Relaxed structures: Na3NbS2Se2

In Na3NbS2Se2, every Nb atom was replaced by V, Sb or Ta. Each began in the structure of Na3NbS2Se2, and the atoms and the lattice relaxed within its symmetry.

Na3NbS2Se2 (Fmm2), relaxed in LDA (Quantum ESPRESSO):
{"group": "Fmm2", "cell": {"a": 9.232, "b": 10.719, "c": 7.248}, "sites": [["Na", "4a", 0, 0, 0.0035], ["Na", "8b", 0.25, 0.25, 0.0818], ["Nb", "4a", 0, 0, 0.5079], ["S", "8d", 0.195, 0, 0.6929], ["Se", "8c", 0, 0.192, 0.3303]]}

Na3NbS2Se2 (Fmm2), relaxed in r2SCAN+rVV10 (our DFT code):
{"group": "Fmm2", "cell": {"a": 9.389, "b": 10.912, "c": 7.476}, "sites": [["Na", "4a", 0, 0, 0.9981], ["Na", "8b", 0.25, 0.25, 0.0897], ["Nb", "4a", 0, 0, 0.5052], ["S", "8d", 0.193, 0, 0.6852], ["Se", "8c", 0, 0.191, 0.3342]]}

Na3NbS2Se2 (Fmm2), relaxed in OFR2 (VASP):
{"group": "Fmm2", "cell": {"a": 9.302, "b": 10.873, "c": 7.403}, "sites": [["Na", "4a", 0, 0, 0.9996], ["Na", "8b", 0.25, 0.25, 0.0898], ["Nb", "4a", 0, 0, 0.5047], ["S", "8d", 0.1941, 0, 0.6863], ["Se", "8c", 0, 0.1913, 0.3324]]}

Na3NbS2Se2 (Fmm2), relaxed in r2SCANh (VASP):
{"group": "Fmm2", "cell": {"a": 9.422, "b": 11.004, "c": 7.554}, "sites": [["Na", "4a", 0, 0, 0.9945], ["Na", "8b", 0.25, 0.25, 0.0949], ["Nb", "4a", 0, 0, 0.5037], ["S", "8d", 0.1917, 0, 0.681], ["Se", "8c", 0, 0.189, 0.3356]]}

Na3VS2Se2 (Fmm2), relaxed in PBEsol (our DFT code):
{"group": "Fmm2", "cell": {"a": 9.4, "b": 10.665, "c": 7.232}, "sites": [["Na", "4a", 0, 0, 0.0054], ["Na", "8b", 0.25, 0.25, 0.0796], ["S", "8d", 0.1833, 0, 0.6855], ["Se", "8c", 0, 0.181, 0.3361], ["V", "4a", 0, 0, 0.5134]]}

Na3VS2Se2 (Fmm2), relaxed in r2SCAN (our DFT code):
{"group": "Fmm2", "cell": {"a": 9.46, "b": 10.775, "c": 7.345}, "sites": [["Na", "4a", 0, 0, 0.0023], ["Na", "8b", 0.25, 0.25, 0.0865], ["S", "8d", 0.1822, 0, 0.6805], ["Se", "8c", 0, 0.1801, 0.3372], ["V", "4a", 0, 0, 0.5106]]}

Na3VS2Se2 (Fmm2), relaxed in r2SCAN+rVV10 (our DFT code):
{"group": "Fmm2", "cell": {"a": 9.405, "b": 10.667, "c": 7.272}, "sites": [["Na", "4a", 0, 0, 0.0042], ["Na", "8b", 0.25, 0.25, 0.0826], ["S", "8d", 0.1832, 0, 0.6834], ["Se", "8c", 0, 0.1817, 0.3366], ["V", "4a", 0, 0, 0.5119]]}

Na3VS2Se2 (Fmm2), relaxed in OFR2 (VASP):
{"group": "Fmm2", "cell": {"a": 9.356, "b": 10.615, "c": 7.206}, "sites": [["Na", "4a", 0, 0, 0.0044], ["Na", "8b", 0.25, 0.25, 0.0802], ["S", "8d", 0.1841, 0, 0.686], ["Se", "8c", 0, 0.1822, 0.3358], ["V", "4a", 0, 0, 0.513]]}

Na3VS2Se2 (Fmm2), relaxed in r2SCANh (VASP):
{"group": "Fmm2", "cell": {"a": 9.464, "b": 10.735, "c": 7.322}, "sites": [["Na", "4a", 0, 0, 0.0023], ["Na", "8b", 0.25, 0.25, 0.0842], ["S", "8d", 0.1813, 0, 0.6814], ["Se", "8c", 0, 0.1797, 0.338], ["V", "4a", 0, 0, 0.5118]]}

Na3SbS2Se2 (Fmm2), relaxed in HSE06 (our DFT code):
{"group": "Fmm2", "cell": {"a": 9.86, "b": 10.83, "c": 7.619}, "sites": [["Na", "4a", 0, 0, 0.9937], ["Na", "8b", 0.25, 0.25, 0.0932], ["S", "8d", 0.1902, 0, 0.6876], ["Sb", "4a", 0, 0, 0.5054], ["Se", "8c", 0, 0.1933, 0.3303]]}

Na3SbS2Se2 (Fmm2), relaxed in PBEsol (our DFT code):
{"group": "Fmm2", "cell": {"a": 9.823, "b": 10.625, "c": 7.417}, "sites": [["Na", "4a", 0, 0, 0.0047], ["Na", "8b", 0.25, 0.25, 0.0758], ["S", "8d", 0.1927, 0, 0.6996], ["Sb", "4a", 0, 0, 0.5118], ["Se", "8c", 0, 0.1968, 0.3269]]}

Na3SbS2Se2 (Fmm2), relaxed in r2SCAN+rVV10 (our DFT code):
{"group": "Fmm2", "cell": {"a": 9.706, "b": 10.689, "c": 7.503}, "sites": [["Na", "4a", 0, 0, 0.0006], ["Na", "8b", 0.25, 0.25, 0.0837], ["S", "8d", 0.1939, 0, 0.6931], ["Sb", "4a", 0, 0, 0.5079], ["Se", "8c", 0, 0.1968, 0.3295]]}

Na3SbS2Se2 (Fmm2), relaxed in r2SCANh (VASP):
{"group": "Fmm2", "cell": {"a": 9.737, "b": 10.782, "c": 7.59}, "sites": [["Na", "4a", 0, 0, 0.9977], ["Na", "8b", 0.25, 0.25, 0.0906], ["S", "8d", 0.1926, 0, 0.6878], ["Sb", "4a", 0, 0, 0.5054], ["Se", "8c", 0, 0.1947, 0.3307]]}

Na3TaS2Se2 (Fmm2), relaxed in PBEsol (our DFT code):
{"group": "Fmm2", "cell": {"a": 9.48, "b": 10.889, "c": 7.402}, "sites": [["Na", "4a", 0, 0, 0.0019], ["Na", "8b", 0.25, 0.25, 0.0846], ["S", "8d", 0.191, 0, 0.6892], ["Se", "8c", 0, 0.1887, 0.3319], ["Ta", "4a", 0, 0, 0.5078]]}

Na3TaS2Se2 (Fmm2), relaxed in LDA (Quantum ESPRESSO):
{"group": "Fmm2", "cell": {"a": 9.267, "b": 10.709, "c": 7.264}, "sites": [["Na", "4a", 0, 0, 0.0029], ["Na", "8b", 0.25, 0.25, 0.0828], ["S", "8d", 0.1941, 0, 0.692], ["Se", "8c", 0, 0.1915, 0.3306], ["Ta", "4a", 0, 0, 0.5075]]}

Na3TaS2Se2 (Fmm2), relaxed in r2SCAN+rVV10 (our DFT code):
{"group": "Fmm2", "cell": {"a": 9.429, "b": 10.893, "c": 7.483}, "sites": [["Na", "4a", 0, 0, 0.9978], ["Na", "8b", 0.25, 0.25, 0.0903], ["S", "8d", 0.1919, 0, 0.6847], ["Se", "8c", 0, 0.1901, 0.3342], ["Ta", "4a", 0, 0, 0.5052]]}

Na3TaS2Se2 (Fmm2), relaxed in r2SCANh (VASP):
{"group": "Fmm2", "cell": {"a": 9.47, "b": 10.977, "c": 7.56}, "sites": [["Na", "4a", 0, 0, 0.9962], ["Na", "8b", 0.25, 0.25, 0.0954], ["S", "8d", 0.1907, 0, 0.6807], ["Se", "8c", 0, 0.1885, 0.3348], ["Ta", "4a", 0, 0, 0.5034]]}

Na3TaS2Se2 (Fmm2), relaxed in vdW-DF2 (SIESTA):
{"group": "Fmm2", "cell": {"a": 9.518, "b": 11.227, "c": 7.922}, "sites": [["Na", "4a", 0, 0, 0.9792], ["Na", "8b", 0.25, 0.25, 0.1055], ["S", "8d", 0.194, 0, 0.6734], ["Se", "8c", 0, 0.1908, 0.3414], ["Ta", "4a", 0, 0, 0.5014]]}
